Relaxed surfaces of YZn2 (Imma)

Miller indices refer to the conventional cell with roughly a = 4.5 Å, b = 7.1 Å, c = 7.6 Å. A slab's termination, or an adsorbate's site, needn't be the most stable one. Unless it was free, the lattice is the bulk crystal's, which may come from another functional.

A (011) slab (6 Y and 12 Zn atoms), relaxed in r2SCAN:
18
Lattice="4.4262 0 0 2.2131 5.1748 0 0 0 28.6411" pbc="T T F"
Y 4.426 3.196 7.742
Zn 4.426 0.058 7.889
Zn 2.213 1.074 8.456
Zn 2.213 3.301 9.752
Zn 4.426 4.256 10.606
Y 4.426 1.199 10.676
Zn 2.213 0.415 12.799
Y 2.213 3.519 12.871
Zn 4.426 1.307 13.719
Zn 4.426 3.563 14.923
Y 2.213 1.352 15.77
Zn 2.213 4.455 15.842
Zn 4.426 0.614 18.036
Y 4.426 3.672 17.965
Zn 2.213 1.57 18.889
Zn 2.213 3.796 20.185
Zn 4.426 4.813 20.752
Y 4.426 1.674 20.899

A (121) slab (10 Y and 20 Zn atoms), relaxed in r2SCAN with the first 8 atoms held:
30
Lattice="5.6281 0 0 -2.331 8.0886 0 0 0 27.0036" pbc="T T F"
Zn 3.243 2.231 11.556
Zn 2.792 7.164 12.848
Zn 1.526 2.963 13.293
Y 4.28 4.382 13.428
Y 2.345 0.056 13.576
Zn 5.099 1.474 13.711
Zn 1.503 5.362 14.155
Zn 3.382 2.207 15.447
Zn 0.927 0.764 8.038
Y -0.164 6.138 8.244
Y 3.643 1.903 8.318
Zn 2.73 4.783 8.259
Zn 0.797 3.232 8.596
Zn 2.648 7.169 8.972
Zn -1.089 4.02 10.207
Zn 0.829 7.962 10.567
Y 0.364 1.244 10.885
Y 1.724 5.041 11.041
Zn -1.133 6.418 11.079
Zn -0.2 6.108 15.924
Y 2.571 7.485 15.963
Y 0.634 3.194 16.119
Zn 3.466 4.564 16.437
Zn 2.086 0.418 16.797
Zn 1.647 5.357 18.031
Zn 0.2 1.205 18.408
Y 2.983 2.535 18.686
Zn 1.565 7.743 18.744
Y -1.17 6.389 18.76
Zn 0.071 3.674 18.966

A (010) slab (8 Y and 16 Zn atoms), relaxed in r2SCAN with the first 12 atoms held:
24
Lattice="4.4262 0 0 0 7.5303 0 0 0 28.0283" pbc="T T F"
Zn 0 1.25 11.2
Zn 2.213 2.515 11.2
Zn 2.213 5.015 11.807
Zn 0 6.28 11.807
Y 2.213 0.214 13.278
Y 0 3.551 13.278
Zn 2.213 5.015 14.75
Zn 0 6.28 14.75
Zn 0 1.25 15.357
Zn 2.213 2.515 15.357
Y 0 3.979 16.828
Y 2.213 7.316 16.828
Zn 2.213 4.973 7.894
Zn 0 6.322 7.894
Zn 0 1.299 8.2
Zn 2.213 2.466 8.2
Y 0 3.947 9.73
Y 2.213 7.348 9.73
Zn 0 1.244 18.406
Zn 2.213 2.521 18.406
Zn 2.213 5.023 18.937
Zn 0 6.273 18.937
Y 2.213 0.173 20.313
Y 0 3.592 20.313
